Relaxed structures: Fm-3m LiBr(100) on P63/mmc TlInS2(10-10)

4 cells of LiBr(100) on 1 of TlInS2(10-10), with [011] along [1-210]; the film is strained by −0.1% and −3.4% in the plane and +1.4% along its normal. The learned potential PET-MAD placed the film on the substrate, for up to three pairs of terminations. DFT then relaxed up to 6 Å on each side of the interface, with the rest of the substrate held and the rest of the film rigid, and the same atoms of each slab alone.

The interface (28 Br, 14 In, 28 Li, 28 S and 14 Tl atoms), relaxed in r2SCAN+rVV10:
112
Lattice="3.8422 0 0 0 14.8669 0 0 0 57.6" pbc="T T F"
Tl 0.007 11.156 7.267
S 1.927 8.943 8.511
S 1.924 13.358 8.513
In 0.004 7.784 9.814
In 0.003 14.523 9.813
S 1.921 1.264 10.652
S 1.923 6.173 10.651
Tl 1.924 11.152 10.785
Tl 0.008 3.718 11.575
S 0.002 8.958 12.044
S 0 13.342 12.039
In 1.923 0.028 13.023
In 1.923 7.408 13.023
S 0 1.444 14.116
S 0 5.99 14.116
Tl 0 11.15 14.116
Tl 1.921 3.717 15.225
S 1.921 8.877 15.225
S 1.921 13.423 15.225
In 0 0 16.335
In 0 7.434 16.335
S 1.921 1.444 17.444
S 1.921 5.99 17.444
Tl 1.921 11.15 17.444
Tl 0 3.717 18.553
S 0 8.877 18.553
S 0 13.423 18.553
In 1.921 0 19.662
In 1.921 7.434 19.662
S 0 1.444 20.771
S 0 5.99 20.771
Tl 0 11.15 20.771
Tl 1.921 3.717 21.88
S 1.921 8.877 21.88
S 1.921 13.423 21.88
In 0 0 22.989
In 0 7.434 22.989
S 1.921 1.444 24.098
S 1.921 5.99 24.098
Tl 1.921 11.15 24.098
Tl 0 3.717 25.207
S 0 8.877 25.207
S 0 13.423 25.207
In 1.921 7.463 26.302
In 1.922 14.842 26.304
S 3.838 1.512 27.389
S 3.837 5.927 27.387
Tl 0.002 11.154 27.587
S 1.922 8.859 28.533
S 1.919 13.448 28.532
Tl 1.922 3.722 28.556
In 3.837 0.103 29.542
In 3.839 7.335 29.543
S 1.914 1.088 30.908
S 1.915 6.345 30.905
Tl 0.003 3.707 31.359
Li 1.911 0.043 33.246
Li 1.896 7.397 33.235
Br 3.831 9.248 33.42
Br 3.831 13.05 33.412
Li 1.901 11.158 33.768
Br 3.832 1.927 33.925
Br 3.838 5.504 33.93
Li 1.915 3.717 34.327
Li 3.825 9.259 36.302
Li 3.832 13.047 36.316
Br 1.91 11.15 36.363
Br 1.91 7.462 36.495
Br 1.908 14.836 36.494
Li 3.828 1.766 36.636
Li 3.831 5.678 36.632
Br 1.909 3.716 36.725
Li 1.908 0.001 39.283
Br 3.829 1.859 39.283
Li 1.908 3.718 39.283
Br 3.829 5.576 39.283
Li 1.908 7.435 39.283
Br 3.829 9.293 39.283
Li 1.908 11.151 39.283
Br 3.829 13.01 39.283
Br 1.908 0.001 42.042
Li 3.829 1.859 42.042
Br 1.908 3.718 42.042
Li 3.829 5.576 42.042
Br 1.908 7.435 42.042
Li 3.829 9.293 42.042
Br 1.908 11.151 42.042
Li 3.829 13.01 42.042
Li 1.908 0.001 44.801
Br 3.829 1.859 44.801
Li 1.908 3.718 44.801
Br 3.829 5.576 44.801
Li 1.908 7.435 44.801
Br 3.829 9.293 44.801
Li 1.908 11.151 44.801
Br 3.829 13.01 44.801
Br 1.914 -0.001 47.512
Br 1.914 3.716 47.512
Br 1.914 7.432 47.512
Br 1.914 11.149 47.512
Li 0 1.865 47.603
Li 0 5.582 47.603
Li 0 9.299 47.603
Li 0 13.016 47.603
Li 1.904 0.002 50.084
Li 1.904 3.718 50.084
Li 1.904 7.435 50.084
Li 1.904 11.152 50.084
Br 3.825 1.856 50.333
Br 3.825 5.572 50.333
Br 3.825 9.289 50.333
Br 3.825 13.006 50.333

The strained slab of Fm-3m LiBr(100) alone (28 Br and 28 Li atoms), relaxed in r2SCAN+rVV10:
56
Lattice="3.8422 0 0 0 14.8669 0 0 0 30.24" pbc="T T F"
Br 3.833 1.853 6.823
Br 3.829 5.571 6.821
Br 3.83 9.288 6.826
Br 3.829 13.004 6.823
Li 1.938 3.705 7.075
Li 1.909 7.424 7.08
Li 1.91 11.143 7.076
Li 1.919 14.86 7.082
Li 3.833 1.864 9.548
Li 3.827 5.579 9.544
Li 3.827 9.297 9.542
Li 3.828 13.01 9.541
Br 1.911 3.716 9.653
Br 1.908 7.435 9.653
Br 1.909 11.149 9.65
Br 1.906 14.865 9.656
Li 1.908 0.001 12.368
Br 3.829 1.859 12.368
Li 1.908 3.718 12.368
Br 3.829 5.576 12.368
Li 1.908 7.435 12.368
Br 3.829 9.293 12.368
Li 1.908 11.151 12.368
Br 3.829 13.01 12.368
Br 1.908 0.001 15.127
Li 3.829 1.859 15.127
Br 1.908 3.718 15.127
Li 3.829 5.576 15.127
Br 1.908 7.435 15.127
Li 3.829 9.293 15.127
Br 1.908 11.151 15.127
Li 3.829 13.01 15.127
Li 1.908 0.001 17.886
Br 3.829 1.859 17.886
Li 1.908 3.718 17.886
Br 3.829 5.576 17.886
Li 1.908 7.435 17.886
Br 3.829 9.293 17.886
Li 1.908 11.151 17.886
Br 3.829 13.01 17.886
Br 1.914 -0.001 20.598
Br 1.914 3.716 20.598
Br 1.914 7.432 20.598
Br 1.914 11.149 20.598
Li 0 1.865 20.689
Li 0 5.582 20.689
Li 0 9.299 20.689
Li 0 13.016 20.689
Li 1.904 0.002 23.17
Li 1.904 3.718 23.17
Li 1.904 7.435 23.17
Li 1.904 11.152 23.17
Br 3.825 1.856 23.419
Br 3.825 5.572 23.419
Br 3.825 9.289 23.419
Br 3.825 13.006 23.419

The interface (28 Br, 14 In, 28 Li, 28 S and 14 Tl atoms), relaxed in r2SCAN+rVV10:
112
Lattice="3.8422 0 0 0 14.8669 0 0 0 57.6" pbc="T T F"
S 0.013 13.564 6.632
In 1.932 14.531 7.895
Tl 0.007 11.177 8.525
S 3.833 1.319 8.95
Tl 1.92 3.393 9.852
S 1.928 8.637 9.955
S 1.919 13.251 10.114
In 0.005 7.572 11.227
In 3.841 14.791 11.176
S 1.917 1.417 12.21
S 1.919 5.977 12.244
Tl 1.924 10.989 12.159
Tl 0 3.717 13.401
S 0 8.877 13.401
S 0 13.423 13.401
In 1.921 0 14.51
In 1.921 7.434 14.51
S 0 1.444 15.619
S 0 5.99 15.619
Tl 0 11.15 15.619
Tl 1.921 3.717 16.729
S 1.921 8.877 16.729
S 1.921 13.423 16.729
In 0 0 17.838
In 0 7.434 17.838
S 1.921 1.444 18.947
S 1.921 5.99 18.947
Tl 1.921 11.15 18.947
Tl 0 3.717 20.056
S 0 8.877 20.056
S 0 13.423 20.056
In 1.921 0 21.165
In 1.921 7.434 21.165
S 0 1.444 22.274
S 0 5.99 22.274
Tl 0 11.15 22.274
Tl 1.921 3.717 23.383
S 1.921 8.877 23.383
S 1.921 13.423 23.383
In 0 0 24.492
In 0 7.434 24.492
S 1.921 1.495 25.503
S 1.922 6.04 25.6
Tl 1.922 11.237 25.665
Tl 0.001 3.646 26.75
S 0.001 8.941 26.811
S 0 13.476 26.781
In 1.921 0.237 27.729
In 1.923 7.449 27.823
S 0.004 5.925 28.816
S 0.001 1.313 28.997
Tl 0.002 10.87 29.195
S 1.923 8.845 30.129
Tl 1.924 3.714 30.177
In 0.009 7.183 31.074
S 1.932 5.961 32.087
Br 0.015 8.28 34.313
Br 0.018 11.938 34.276
Br 0.017 0.758 34.36
Li 1.937 6.268 34.498
Br 0.016 4.376 34.604
Li 1.938 10.083 34.573
Li 1.939 13.79 34.578
Li 1.937 2.61 34.728
Li 0.018 0.761 37.145
Li 0.017 8.191 37.15
Li 0.018 11.917 37.113
Li 0.017 4.482 37.202
Br 1.938 6.37 37.212
Br 1.938 10.07 37.19
Br 1.939 13.756 37.197
Br 1.938 2.582 37.305
Br 0.018 0.76 39.975
Li 1.939 2.619 39.975
Br 0.018 4.477 39.975
Li 1.939 6.336 39.975
Br 0.018 8.194 39.975
Li 1.939 10.052 39.975
Br 0.018 11.911 39.975
Li 1.939 13.769 39.975
Li 0.018 0.76 42.734
Br 1.939 2.619 42.734
Li 0.018 4.477 42.734
Br 1.939 6.336 42.734
Li 0.018 8.194 42.734
Br 1.939 10.052 42.734
Li 0.018 11.911 42.734
Br 1.939 13.769 42.734
Br 0.018 0.76 45.493
Li 1.939 2.619 45.493
Br 0.018 4.477 45.493
Li 1.939 6.336 45.493
Br 0.018 8.194 45.493
Li 1.939 10.052 45.493
Br 0.018 11.911 45.493
Li 1.939 13.769 45.493
Br 1.945 2.617 48.204
Br 1.945 6.333 48.204
Br 1.945 10.05 48.204
Br 1.945 13.767 48.204
Li 0.031 0.767 48.295
Li 0.031 4.483 48.295
Li 0.031 8.2 48.295
Li 0.031 11.917 48.295
Li 1.935 2.619 50.777
Li 1.935 6.336 50.777
Li 1.935 10.053 50.777
Li 1.935 13.769 50.777
Br 0.014 0.757 51.026
Br 0.014 4.473 51.026
Br 0.014 8.19 51.026
Br 0.014 11.907 51.026
